Relaxed point defects in KLuS2 (R-3m)

Each is one defect in a periodic cell, named by the atoms that it adds and removes. Nearby atoms may have rearranged, and its site needn't be the most stable one. Unless it was free, the lattice is the bulk crystal's, which may come from another functional.

P in place of one S atom (K12Lu12PS23, charge +3), loosely relaxed in r2SCAN+rVV10:
48
Lattice="-7.8647 2.2704 -7.2561 -1.9662 -7.9462 -7.2561 -9.8309 1.1352 7.2561" pbc="T T T"
S -11.448 -4.659 -12.005
S -8.208 -4.613 -11.985
Lu -9.81 -2.673 -10.704
P -9.838 -5.199 -10.621
S -6.012 -5.74 -9.403
S -11.873 -2.156 -9.324
S -7.789 -2.122 -9.304
K -15.703 -4.577 -7.259
K -7.842 2.164 -7.278
K -3.918 -4.591 -7.225
K -11.846 -4.473 -7.201
K -7.881 -4.518 -7.215
K -9.847 -1.127 -7.205
S -7.792 -6.829 -5.06
S -9.846 -3.432 -5.069
S -11.871 -0.101 -5.117
S -7.853 -0.139 -5.105
S -5.863 -3.496 -5.05
S -13.866 -3.414 -5.022
Lu -9.966 0.794 -3.722
Lu -5.788 0.862 -3.7
Lu -13.75 -5.676 -3.57
Lu -9.812 -5.676 -3.619
Lu -11.835 -2.377 -3.591
Lu -7.866 -2.365 -3.632
Lu -3.985 -2.208 -3.614
Lu -13.761 1.117 -3.601
Lu -5.935 -5.679 -3.514
Lu -15.699 -2.245 -3.467
S -1.98 -1.143 -2.164
S -11.673 2.206 -2.201
S -11.795 -4.586 -2.118
S -7.865 -4.585 -2.118
S -13.739 -1.165 -2.12
S -9.813 -1.221 -2.136
S -5.939 -1.153 -2.123
S -15.669 2.285 -2.15
K -11.753 0.068 -0.051
K -15.644 -0.032 0.043
K -3.912 -0.045 0.019
K -9.861 -3.455 0.053
K -6.004 -3.41 0.06
K -7.873 -0.034 0.071
S -11.794 -2.027 2.079
S -13.715 1.134 2.137
S -7.894 -2.319 2.238
S -9.815 1.199 2.169
Lu -9.757 -0.981 3.638
